Relaxed structures: I41/amd YSi2(101) on Pnma NiSi(111)

5 cells of YSi2(101) on 4 of NiSi(111), with [15-1] along [2-1-1]; the film is strained by +4.5% and −2.8% in the plane and −0.4% along its normal. The learned potential PET-MAD placed the film on the substrate, for up to three pairs of terminations. DFT then relaxed up to 6 Å on each side of the interface, with the rest of the substrate held and the rest of the film rigid, and the same atoms of each slab alone.

The interface (80 Ni, 160 Si and 40 Y atoms), relaxed in r2SCAN+rVV10:
280
Lattice="10.3782 6.2264 0 -3.6339 12.4527 0 0 0 40.32" pbc="T T F"
Si 3.081 2.707 6.771
Si 1.264 8.934 6.771
Si 7.362 8.934 6.771
Si 5.545 15.16 6.771
Si 1.303 5.717 6.94
Si 7.401 5.717 6.94
Si -0.514 11.944 6.94
Si 5.584 11.944 6.94
Si -1.036 6.461 6.951
Si 5.062 6.461 6.951
Ni 2.897 7.371 6.963
Ni 8.995 7.371 6.963
Si -2.853 12.688 6.951
Si 3.245 12.688 6.951
Ni 1.08 13.598 6.963
Ni 7.178 13.598 6.963
Ni 3.524 4.868 7.212
Ni 1.707 11.094 7.212
Ni 7.805 11.094 7.212
Ni 5.988 17.32 7.212
Si -0.727 3.432 7.342
Si 5.37 3.432 7.342
Si -2.544 9.659 7.342
Si 3.553 9.659 7.342
Ni 1.428 3.71 8.079
Ni -0.389 9.936 8.079
Ni 5.708 9.936 8.079
Ni 3.891 16.163 8.079
Ni 0.57 7.452 8.399
Ni 6.668 7.452 8.399
Ni -1.246 13.678 8.399
Ni 4.851 13.678 8.399
Si 2.829 7.802 9.143
Si 8.927 7.802 9.143
Si 1.012 14.028 9.143
Si 7.11 14.028 9.143
Ni -1.576 6.249 9.311
Ni 4.521 6.249 9.311
Ni -3.393 12.476 9.311
Ni 2.704 12.476 9.311
Si 3.125 4.47 9.458
Si 0.68 5.456 9.494
Si 6.778 5.456 9.494
Si 1.308 10.696 9.458
Si 7.406 10.696 9.458
Si -1.137 11.682 9.494
Si 4.961 11.682 9.494
Si 5.589 16.923 9.458
Ni -0.721 3.718 9.71
Ni 5.376 3.718 9.71
Ni -2.538 9.944 9.71
Ni 3.56 9.944 9.71
Si 0.983 2.192 9.856
Si -0.834 8.418 9.856
Si 5.264 8.418 9.856
Si 3.447 14.644 9.856
Ni 3.217 2.489 10.629
Ni 1.4 8.715 10.629
Ni 7.498 8.715 10.629
Ni 5.681 14.942 10.629
Ni 2.368 6.234 10.864
Ni 8.466 6.234 10.864
Ni 0.551 12.46 10.864
Ni 6.649 12.46 10.864
Si 0.335 0.31 11.591
Si -1.482 6.536 11.591
Si 4.616 6.536 11.591
Si 2.799 12.763 11.591
Ni 0.227 5.009 11.802
Ni 6.324 5.009 11.802
Ni -1.59 11.235 11.802
Ni 4.508 11.235 11.802
Si 4.916 3.246 11.946
Si 3.099 9.472 11.946
Si 9.196 9.472 11.946
Si 7.38 15.698 11.946
Si 2.475 4.249 12.005
Si 0.658 10.476 12.005
Si 6.756 10.476 12.005
Si 4.939 16.702 12.005
Ni 1.067 2.486 12.148
Ni -0.75 8.712 12.148
Ni 5.347 8.712 12.148
Ni 3.53 14.939 12.148
Si 0.959 7.185 12.359
Si 7.056 7.185 12.359
Si -0.858 13.411 12.359
Si 5.239 13.411 12.359
Ni 3.213 7.483 13.07
Ni 9.314 7.484 13.091
Ni 1.389 13.727 13.101
Ni 7.477 13.705 13.093
Ni 4.185 4.991 13.342
Ni 2.365 11.236 13.325
Ni 6.652 17.436 13.342
Ni 8.46 11.229 13.367
Si 0.309 5.298 14.108
Si 6.453 5.264 14.073
Si -1.482 11.527 14.081
Si 4.632 11.54 14.07
Ni 0.197 9.985 14.238
Ni 2.052 3.806 14.299
Ni 6.349 10.014 14.285
Ni 4.522 16.214 14.326
Si 0.666 2.02 14.425
Si 4.922 8.258 14.407
Si -1.224 8.216 14.489
Si 8.581 9.235 14.527
Si 2.468 9.258 14.463
Si 3.089 14.486 14.453
Si 6.742 15.444 14.547
Si 4.267 3.031 14.604
Ni 1.053 7.516 14.571
Ni 7.185 7.462 14.595
Ni -0.743 13.699 14.693
Ni 5.336 13.685 14.693
Si 2.758 5.995 14.845
Si 0.951 12.156 14.822
Si 8.89 5.933 14.863
Si 7.074 12.195 14.898
Ni 4.999 6.252 15.462
Ni -2.88 12.451 15.555
Ni 3.199 12.46 15.55
Ni -1.087 6.22 15.66
Ni 4.187 9.977 15.734
Ni -1.922 9.982 15.828
Ni -0.103 3.755 15.859
Ni 5.979 3.793 15.909
Si 0.318 10.318 16.496
Si 2.217 4.242 16.567
Si 6.53 10.226 16.579
Si 4.71 16.495 16.628
Si 0.505 7.29 16.744
Ni 2.113 8.861 16.729
Si 6.698 6.95 16.776
Ni 8.205 8.72 16.809
Si -0.022 1.699 16.854
Si 4.338 8.011 16.943
Si 2.429 14.145 16.927
Ni 6.345 14.991 16.885
Si 4.9 13.191 17.047
Ni 3.923 2.682 17.059
Ni 0.999 12.491 17.072
Si -1.199 13.336 17.144
Ni 9.006 6.205 17.183
Ni 2.764 6.421 17.2
Ni 7.131 12.487 17.18
Si -1.877 8.1 17.336
Si 4.594 5.079 17.424
Si -3.173 11.012 17.395
Si 2.895 10.99 17.362
Si 8.735 10.953 17.461
Ni 0.557 5.266 17.812
Ni 5.031 11.013 17.917
Ni 1.466 2.78 18.012
Ni 6.895 5.044 18.008
Ni -1.047 11.281 18.082
Ni 6.086 8.618 18.182
Ni 3.999 14.99 18.243
Ni 0.043 8.942 18.309
Si 5.536 3.349 18.72
Si 1.122 11.101 18.919
Si 7.767 6.987 18.953
Si 1.22 7.122 18.965
Si -0.363 3.594 19.104
Y 3.428 8.889 19.6
Y 0.681 0.846 19.732
Y 2.508 4.657 19.735
Y 5.947 16.306 19.754
Y 4.6 12.552 19.869
Y -1.419 6.452 20.335
Y 0.835 13.825 20.478
Y 7.351 9.274 20.648
Si 3.526 15.1 20.629
Y 5.939 5.425 20.754
Y -0.551 10.201 20.877
Si 2.298 11.254 21.094
Si 8.703 6.354 21.198
Si 1.279 7.413 21.278
Si -0.117 3.773 21.401
Si 1.978 2.63 21.88
Si 3.383 6.451 21.916
Si 4.551 10.408 21.924
Si 5.671 14.188 21.902
Si -3.208 11.431 22.016
Si 6.442 11.851 22.123
Si 5.048 8.089 22.177
Si 3.787 4.07 22.308
Si -1.326 12.784 22.27
Si 7.669 15.307 22.251
Si 2.262 15.552 22.717
Si 7.142 7.085 22.829
Si -0.499 8.049 22.778
Si 8.546 10.795 22.806
Si 0.819 11.869 22.828
Y -0.375 1.646 23.482
Y 1.083 5.354 23.515
Y 2.332 9.125 23.455
Y 3.62 12.867 23.502
Y 4.906 16.648 23.5
Y 6.246 9.58 24.431
Y -0.075 14.453 24.446
Y 4.909 5.804 24.453
Y -1.441 10.73 24.482
Y 7.581 13.275 24.459
Si 7.72 6.698 25.072
Si 0.039 7.943 25.072
Si 9.069 10.434 25.072
Si 1.388 11.679 25.072
Si 2.737 15.415 25.072
Si 0.817 3.243 25.69
Si 2.165 6.978 25.69
Si 3.514 10.714 25.69
Si 4.863 14.45 25.69
Si 6.212 18.186 25.69
Si 1.287 0.929 26.02
Si 2.636 4.665 26.02
Si 3.985 8.401 26.02
Si 5.333 12.137 26.02
Si 6.682 15.873 26.02
Si 4.762 3.705 26.634
Si 6.111 7.441 26.634
Si -1.57 8.686 26.634
Si 7.46 11.177 26.634
Si -0.221 12.422 26.634
Y -0.042 5.826 27.281
Y 8.988 8.316 27.281
Y 1.307 9.562 27.281
Y 2.656 13.298 27.281
Y 4.005 17.033 27.281
Y 2.538 2.511 28.229
Y 3.887 6.247 28.229
Y 5.236 9.983 28.229
Y -2.445 11.228 28.229
Y 6.584 13.719 28.229
Si 5.404 3.376 28.854
Si 6.753 7.112 28.854
Si -0.927 8.357 28.854
Si 8.102 10.848 28.854
Si 0.421 12.093 28.854
Si -0.162 3.667 29.509
Si 8.867 6.158 29.509
Si 1.187 7.403 29.509
Si 2.536 11.139 29.509
Si 3.884 14.875 29.509
Si 0.323 1.342 29.834
Si 1.672 5.078 29.834
Si 3.021 8.814 29.834
Si 4.37 12.55 29.834
Si 5.719 16.286 29.834
Si 3.792 4.116 30.435
Si 5.141 7.852 30.435
Si -2.54 9.097 30.435
Si 6.489 11.588 30.435
Si -1.191 12.833 30.435
Y 6.538 5.067 31.027
Y -1.143 6.312 31.027
Y 7.887 8.803 31.027
Y 0.206 10.048 31.027
Y 1.555 13.784 31.027
Y 1.469 2.972 32.075
Y 2.818 6.707 32.075
Y 4.167 10.443 32.075
Y 5.516 14.179 32.075
Y 6.864 17.915 32.075
Si 4.222 3.901 32.726
Si 5.571 7.637 32.726
Si -2.11 8.882 32.726
Si 6.92 11.373 32.726
Si -0.761 12.618 32.726
Si 7.726 6.71 33.242
Si 0.045 7.955 33.242
Si 9.074 10.446 33.242
Si 1.394 11.691 33.242
Si 2.743 15.427 33.242
Si 0.489 5.662 33.615
Si 9.519 8.153 33.615
Si 1.838 9.398 33.615
Si 3.187 13.134 33.615
Si 4.536 16.869 33.615

The strained slab of I41/amd YSi2(101) alone (80 Si and 40 Y atoms), relaxed in r2SCAN+rVV10:
120
Lattice="10.3782 6.2264 0 -3.6339 12.4527 0 0 0 28" pbc="T T F"
Si -0.927 4.041 6.752
Si 8.102 6.532 6.752
Si 0.421 7.777 6.752
Si 1.77 11.513 6.752
Si 3.118 15.249 6.752
Y 0.298 1.415 7.418
Y 1.647 5.151 7.419
Y 2.996 8.887 7.418
Y 4.344 12.623 7.418
Y 5.693 16.359 7.418
Y 6.015 5.258 8.361
Y -1.665 6.503 8.361
Y 7.365 8.994 8.361
Y -0.316 10.239 8.361
Y 1.032 13.975 8.361
Si -0.34 3.811 8.99
Si 8.689 6.302 8.99
Si 1.009 7.547 8.99
Si 2.357 11.283 8.99
Si 3.706 15.019 8.99
Si 1.828 2.833 9.393
Si 3.177 6.569 9.393
Si 4.526 10.305 9.393
Si -3.155 11.55 9.393
Si 5.874 14.041 9.393
Si 3.623 4.253 9.749
Si 4.972 7.989 9.749
Si 6.321 11.724 9.748
Si -1.36 12.969 9.749
Si 7.67 15.46 9.749
Si 7.055 7.008 10.506
Si -0.626 8.253 10.506
Si 8.404 10.744 10.506
Si 0.723 11.989 10.506
Si 2.072 15.725 10.506
Y -0.367 1.647 11.13
Y 0.982 5.383 11.13
Y 2.33 9.118 11.13
Y 3.679 12.854 11.13
Y 5.028 16.59 11.13
Y 3.444 2.117 12.019
Y 4.793 5.853 12.019
Y 6.142 9.588 12.019
Y -1.539 10.833 12.019
Y 7.491 13.324 12.019
Si 7.733 6.679 12.702
Si 0.053 7.925 12.702
Si 9.082 10.415 12.702
Si 1.401 11.66 12.702
Si 2.75 15.396 12.702
Si 0.83 3.224 13.32
Si 2.179 6.96 13.32
Si 3.527 10.695 13.32
Si 4.876 14.431 13.32
Si 6.225 18.167 13.32
Si 1.3 0.911 13.65
Si 2.649 4.646 13.65
Si 3.998 8.382 13.65
Si 5.347 12.118 13.65
Si 6.696 15.854 13.65
Si 4.775 3.687 14.263
Si 6.124 7.422 14.263
Si -1.557 8.668 14.263
Si 7.473 11.158 14.263
Si -0.208 12.403 14.263
Y -0.029 5.807 14.91
Y 9.001 8.298 14.91
Y 1.32 9.543 14.91
Y 2.669 13.279 14.91
Y 4.018 17.015 14.91
Y 2.551 2.493 15.859
Y 3.9 6.228 15.859
Y 5.249 9.964 15.859
Y -2.432 11.21 15.859
Y 6.598 13.7 15.859
Si 5.417 3.357 16.483
Si 6.766 7.093 16.483
Si -0.914 8.339 16.483
Si 8.115 10.829 16.483
Si 0.435 12.074 16.483
Si -0.149 3.648 17.138
Si 8.88 6.139 17.138
Si 1.2 7.384 17.138
Si 2.549 11.12 17.138
Si 3.898 14.856 17.138
Si 0.336 1.324 17.464
Si 1.685 5.06 17.464
Si 3.034 8.795 17.464
Si 4.383 12.531 17.464
Si 5.732 16.267 17.464
Si 3.805 4.097 18.065
Si 5.154 7.833 18.065
Si -2.527 9.078 18.065
Si 6.503 11.569 18.065
Si -1.178 12.814 18.065
Y 6.551 5.049 18.657
Y -1.129 6.294 18.657
Y 7.9 8.784 18.657
Y 0.219 10.03 18.657
Y 1.568 13.765 18.657
Y 1.482 2.953 19.705
Y 2.831 6.689 19.705
Y 4.18 10.425 19.705
Y 5.529 14.16 19.705
Y 6.878 17.896 19.705
Si 4.235 3.883 20.355
Si 5.584 7.618 20.355
Si -2.097 8.864 20.355
Si 6.933 11.354 20.355
Si -0.748 12.6 20.355
Si 7.739 6.691 20.871
Si 0.058 7.937 20.871
Si 9.088 10.427 20.871
Si 1.407 11.673 20.871
Si 2.756 15.408 20.871
Si 0.503 5.644 21.244
Si 9.532 8.134 21.244
Si 1.852 9.379 21.244
Si 3.2 13.115 21.244
Si 4.549 16.851 21.244

The interface (80 Ni, 160 Si and 40 Y atoms), relaxed in r2SCAN+rVV10:
280
Lattice="10.3782 6.2264 0 -3.6339 12.4527 0 0 0 40.32" pbc="T T F"
Si 3.081 2.707 6.85
Si 1.264 8.934 6.85
Si 7.362 8.934 6.85
Si 5.545 15.16 6.85
Si 1.303 5.717 7.019
Si 7.401 5.717 7.019
Si -1.036 6.461 7.03
Si 5.062 6.461 7.03
Ni 2.897 7.371 7.042
Ni 8.995 7.371 7.042
Si -0.514 11.944 7.019
Si 5.584 11.944 7.019
Si -2.853 12.688 7.03
Si 3.245 12.688 7.03
Ni 1.08 13.598 7.042
Ni 7.178 13.598 7.042
Ni 3.524 4.868 7.291
Ni 1.707 11.094 7.291
Ni 7.805 11.094 7.291
Ni 5.988 17.32 7.291
Si -0.727 3.432 7.421
Si 5.37 3.432 7.421
Si -2.544 9.659 7.421
Si 3.553 9.659 7.421
Ni 1.428 3.71 8.158
Ni -0.389 9.936 8.158
Ni 5.708 9.936 8.158
Ni 3.891 16.163 8.158
Ni 0.57 7.452 8.479
Ni 6.668 7.452 8.479
Ni -1.246 13.678 8.479
Ni 4.851 13.678 8.479
Si 2.829 7.802 9.223
Si 8.927 7.802 9.223
Si 1.012 14.028 9.223
Si 7.11 14.028 9.223
Ni -1.576 6.249 9.391
Ni 4.521 6.249 9.391
Ni -3.393 12.476 9.391
Ni 2.704 12.476 9.391
Si 3.125 4.47 9.538
Si 1.308 10.696 9.538
Si 7.406 10.696 9.538
Si 5.589 16.923 9.538
Si 0.68 5.456 9.573
Si 6.778 5.456 9.573
Si -1.137 11.682 9.573
Si 4.961 11.682 9.573
Ni -0.721 3.718 9.789
Ni 5.376 3.718 9.789
Ni -2.538 9.944 9.789
Ni 3.56 9.944 9.789
Si 0.983 2.192 9.935
Si -0.834 8.418 9.935
Si 5.264 8.418 9.935
Si 3.447 14.644 9.935
Ni 3.217 2.489 10.708
Ni 1.4 8.715 10.708
Ni 7.498 8.715 10.708
Ni 5.681 14.942 10.708
Ni 2.368 6.234 10.943
Ni 8.466 6.234 10.943
Ni 0.551 12.46 10.943
Ni 6.649 12.46 10.943
Si 0.335 0.31 11.671
Si -1.482 6.536 11.671
Si 4.616 6.536 11.671
Si 2.799 12.763 11.671
Ni 0.227 5.009 11.882
Ni 6.324 5.009 11.882
Ni -1.59 11.235 11.882
Ni 4.508 11.235 11.882
Si 4.916 3.246 12.025
Si 3.099 9.472 12.025
Si 9.196 9.472 12.025
Si 7.38 15.698 12.025
Si 2.475 4.249 12.084
Si 0.658 10.476 12.084
Si 6.756 10.476 12.084
Si 4.939 16.702 12.084
Ni 1.067 2.486 12.227
Ni -0.75 8.712 12.227
Ni 5.347 8.712 12.227
Ni 3.53 14.939 12.227
Si 0.959 7.185 12.439
Si 7.056 7.185 12.439
Si -0.858 13.411 12.439
Si 5.239 13.411 12.439
Ni 3.206 7.46 13.145
Ni 9.298 7.487 13.163
Ni 1.395 13.712 13.176
Ni 7.482 13.719 13.161
Ni 4.202 4.993 13.424
Ni 2.363 11.22 13.443
Ni 8.461 11.235 13.41
Ni 6.646 17.456 13.441
Si 0.328 5.311 14.147
Si -1.456 11.524 14.142
Si 6.408 5.296 14.227
Si 4.603 11.539 14.168
Ni 2.053 3.773 14.314
Ni 6.297 9.985 14.319
Ni 0.233 9.983 14.424
Ni 4.493 16.249 14.406
Si 0.631 2.05 14.489
Si -1.205 8.237 14.526
Si 4.915 8.167 14.511
Si 2.452 9.188 14.506
Si 4.31 3.012 14.594
Si 8.546 9.247 14.568
Si 3.099 14.446 14.569
Si 6.718 15.476 14.62
Ni 1.039 7.438 14.72
Ni 7.149 7.484 14.729
Ni -0.735 13.679 14.706
Ni 5.333 13.734 14.726
Si 2.806 5.947 14.909
Si 7.021 12.189 14.878
Si 8.881 5.976 14.964
Si 0.971 12.154 14.955
Ni -1.141 6.246 15.618
Ni -2.866 12.524 15.597
Ni 5.079 6.232 15.842
Ni 4.133 9.925 15.81
Ni 3.232 12.436 15.755
Ni -0.153 3.826 15.869
Ni -1.925 9.994 15.857
Ni 6.012 3.728 15.999
Si 6.524 10.357 16.535
Si 2.164 4.033 16.555
Si 4.624 16.691 16.73
Ni 3.849 2.522 16.801
Ni 2.017 8.726 16.756
Si 0.25 10.252 16.773
Ni 8.187 8.885 16.891
Si -0.007 1.836 16.961
Si 0.555 6.869 17.011
Si 4.822 13.575 17.023
Si 6.791 7.164 17.076
Si -1.729 8.023 17.123
Si 4.246 8.033 17.071
Si -1.183 13.165 17.065
Si 2.317 14.136 17.143
Ni 2.847 6.214 17.169
Ni 0.987 12.397 17.234
Ni 7.1 12.565 17.161
Ni 6.443 15.161 17.176
Ni 8.983 6.347 17.305
Si -3.187 11.117 17.329
Si 2.686 10.834 17.411
Si 4.459 4.608 17.578
Si 8.868 11.047 17.564
Ni 4.893 11.43 17.561
Ni 0.731 4.882 18.048
Ni 6.623 5.211 18.144
Ni 1.659 2.539 18.226
Ni 5.935 8.97 18.267
Ni 3.762 15.296 18.279
Ni 0.146 8.616 18.39
Ni -0.89 11.203 18.607
Si 2.269 7.722 18.872
Si 5.876 12.318 19.322
Si 6.547 18.524 19.344
Si 5.534 3.503 19.45
Si 2.769 5.405 19.393
Si 5.511 14.646 19.351
Si 3.974 10.861 19.478
Si -1.693 13.281 19.546
Si 7.16 16.2 19.46
Si 6.3 7.038 19.561
Y 8.82 8.741 19.714
Si 0.608 12.584 19.692
Si 4.337 8.499 19.756
Si 7.964 11.561 19.88
Si 1.118 3.776 19.971
Si -1.135 9.19 20.04
Y 0.13 6.523 20.552
Y 1.672 9.937 20.75
Y 3.166 13.507 20.725
Y 4.454 17.227 20.661
Y 3.288 2.57 21.463
Y 5.755 10.252 21.715
Y 7.079 13.99 21.724
Y 4.29 6.462 21.763
Y -1.958 11.522 21.761
Si 7.108 7.486 21.924
Si 5.806 3.741 22.096
Si 0.385 3.863 22.2
Si 8.551 11.169 22.231
Si 0.846 12.4 22.213
Si -0.592 8.805 22.311
Si 9.209 6.591 22.723
Si 1.563 7.708 22.835
Si 2.956 11.415 22.94
Si 4.26 15.212 22.878
Si 0.756 1.684 23.093
Si 2.012 5.348 23.178
Si 3.441 9.079 23.223
Si 4.79 12.862 23.195
Si 6.036 16.719 23.179
Si 4.18 4.354 23.777
Si 5.632 8.106 23.78
Si 6.923 11.894 23.807
Si -0.765 13.161 23.812
Si -2.232 9.471 23.854
Y 7.038 5.329 24.454
Y -0.643 6.575 24.454
Y 8.386 9.065 24.454
Y 0.706 10.311 24.454
Y 2.055 14.046 24.454
Y 1.937 3.26 25.403
Y 3.286 6.996 25.403
Y 4.634 10.732 25.403
Y -3.046 11.977 25.403
Y 5.983 14.467 25.403
Si 4.812 4.136 26.048
Si 6.161 7.872 26.048
Si -1.52 9.118 26.048
Si 7.51 11.608 26.048
Si -0.171 12.853 26.048
Si -0.742 4.417 26.666
Si 8.287 6.907 26.666
Si 0.606 8.153 26.666
Si 1.955 11.889 26.666
Si 3.304 15.624 26.666
Si -0.272 2.104 26.996
Si 1.077 5.84 26.996
Si 2.426 9.575 26.996
Si 3.775 13.311 26.996
Si 5.123 17.047 26.996
Si 1.854 1.144 27.609
Si 3.203 4.88 27.609
Si 4.552 8.615 27.609
Si 5.901 12.351 27.609
Si 7.25 16.087 27.609
Y 6.08 5.755 28.256
Y -1.601 7 28.256
Y 7.429 9.491 28.256
Y -0.252 10.736 28.256
Y 1.097 14.472 28.256
Y 0.915 3.691 29.16
Y 9.945 6.181 29.16
Y 2.264 7.427 29.16
Y 3.613 11.162 29.16
Y 4.962 14.898 29.16
Si 3.861 4.542 29.806
Si 5.21 8.277 29.806
Si -2.47 9.523 29.806
Si 6.559 12.013 29.806
Si -1.122 13.258 29.806
Si 5.928 3.575 30.552
Si 7.276 7.311 30.552
Si -0.404 8.556 30.552
Si 8.625 11.047 30.552
Si 0.945 12.292 30.552
Si 7.751 4.984 30.819
Si 0.07 6.23 30.819
Si 9.099 8.72 30.819
Si 1.419 9.966 30.819
Si 2.768 13.701 30.819
Si 0.872 1.535 31.312
Si 2.221 5.271 31.312
Si 3.57 9.007 31.312
Si 4.918 12.743 31.312
Si 6.267 16.478 31.312
Y 3.578 2.541 31.997
Y 4.927 6.277 31.997
Y 6.276 10.013 31.997
Y -1.405 11.258 31.997
Y 7.625 13.748 31.997
Y 0.187 3.942 32.867
Y 9.216 6.433 32.867
Y 1.536 7.678 32.867
Y 2.884 11.414 32.867
Y 4.233 15.15 32.867
Si 1.41 1.316 33.557
Si 2.759 5.052 33.557
Si 4.108 8.788 33.557
Si 5.457 12.523 33.557
Si 6.806 16.259 33.557

The strained slab of I41/amd YSi2(101) alone (80 Si and 40 Y atoms), relaxed in r2SCAN+rVV10:
120
Lattice="10.3782 6.2264 0 -3.6339 12.4527 0 0 0 28" pbc="T T F"
Si 1.413 3.363 6.803
Si 2.762 7.099 6.803
Si 4.111 10.835 6.803
Si 5.46 14.571 6.803
Si 6.809 18.306 6.803
Si 3.235 4.785 7.066
Si 4.584 8.521 7.066
Si 5.933 12.257 7.066
Si -1.747 13.502 7.066
Si 7.282 15.993 7.066
Si 5.346 3.884 7.64
Si 6.695 7.62 7.64
Si -0.986 8.865 7.64
Si 8.043 11.356 7.64
Si 0.363 12.601 7.64
Y 8.063 4.852 8.312
Y 0.383 6.097 8.312
Y 9.412 8.588 8.312
Y 1.732 9.833 8.312
Y 3.081 13.569 8.312
Y 3.068 2.699 9.369
Y 4.417 6.435 9.369
Y 5.766 10.171 9.369
Y -1.914 11.416 9.369
Y 7.115 13.907 9.369
Si 5.794 3.699 9.944
Si 7.143 7.435 9.944
Si -0.537 8.68 9.944
Si 8.492 11.17 9.944
Si 0.812 12.416 9.944
Si 0.226 3.956 10.497
Si 9.256 6.447 10.497
Si 1.575 7.692 10.497
Si 2.924 11.428 10.497
Si 4.273 15.164 10.497
Si 0.696 1.65 10.839
Si 2.045 5.386 10.839
Si 3.393 9.122 10.839
Si 4.742 12.857 10.839
Si 6.091 16.593 10.839
Si 4.152 4.399 11.505
Si 5.501 8.135 11.505
Si -2.179 9.38 11.505
Si 6.85 11.871 11.505
Si -0.83 13.116 11.505
Y 7.008 5.303 12.141
Y -0.673 6.548 12.141
Y 8.357 9.039 12.141
Y 0.676 10.284 12.141
Y 2.025 14.02 12.141
Y 1.907 3.233 13.089
Y 3.256 6.969 13.089
Y 4.605 10.705 13.089
Y -3.076 11.95 13.089
Y 5.954 14.441 13.089
Si 4.782 4.11 13.734
Si 6.131 7.845 13.734
Si -1.549 9.091 13.734
Si 7.48 11.581 13.734
Si -0.2 12.826 13.734
Si -0.772 4.39 14.352
Si 8.257 6.88 14.352
Si 0.577 8.126 14.352
Si 1.926 11.862 14.352
Si 3.275 15.597 14.352
Si -0.302 2.077 14.682
Si 1.047 5.813 14.682
Si 2.396 9.548 14.682
Si 3.745 13.284 14.682
Si 5.094 17.02 14.682
Si 1.825 1.117 15.295
Si 3.173 4.853 15.295
Si 4.522 8.588 15.295
Si 5.871 12.324 15.295
Si 7.22 16.06 15.295
Y 6.05 5.728 15.943
Y -1.63 6.974 15.943
Y 7.399 9.464 15.943
Y -0.281 10.709 15.943
Y 1.067 14.445 15.943
Y 0.886 3.664 16.846
Y 9.915 6.154 16.846
Y 2.234 7.4 16.846
Y 3.583 11.136 16.846
Y 4.932 14.871 16.846
Si 3.832 4.515 17.492
Si 5.18 8.251 17.492
Si -2.5 9.496 17.492
Si 6.529 11.986 17.492
Si -1.151 13.232 17.492
Si 5.898 3.549 18.238
Si 7.247 7.284 18.238
Si -0.434 8.53 18.238
Si 8.596 11.02 18.238
Si 0.915 12.265 18.238
Si 7.721 4.957 18.506
Si 0.04 6.203 18.506
Si 9.07 8.693 18.506
Si 1.389 9.939 18.506
Si 2.738 13.674 18.506
Si 0.842 1.508 18.998
Si 2.191 5.244 18.998
Si 3.54 8.98 18.998
Si 4.889 12.716 18.998
Si 6.238 16.451 18.998
Y 3.548 2.514 19.683
Y 4.897 6.25 19.683
Y 6.246 9.986 19.683
Y -1.434 11.231 19.683
Y 7.595 13.722 19.683
Y 0.157 3.915 20.553
Y 9.187 6.406 20.553
Y 1.506 7.651 20.553
Y 2.855 11.387 20.553
Y 4.204 15.123 20.553
Si 1.381 1.289 21.244
Si 2.73 5.025 21.244
Si 4.078 8.761 21.244
Si 5.427 12.496 21.244
Si 6.776 16.232 21.244
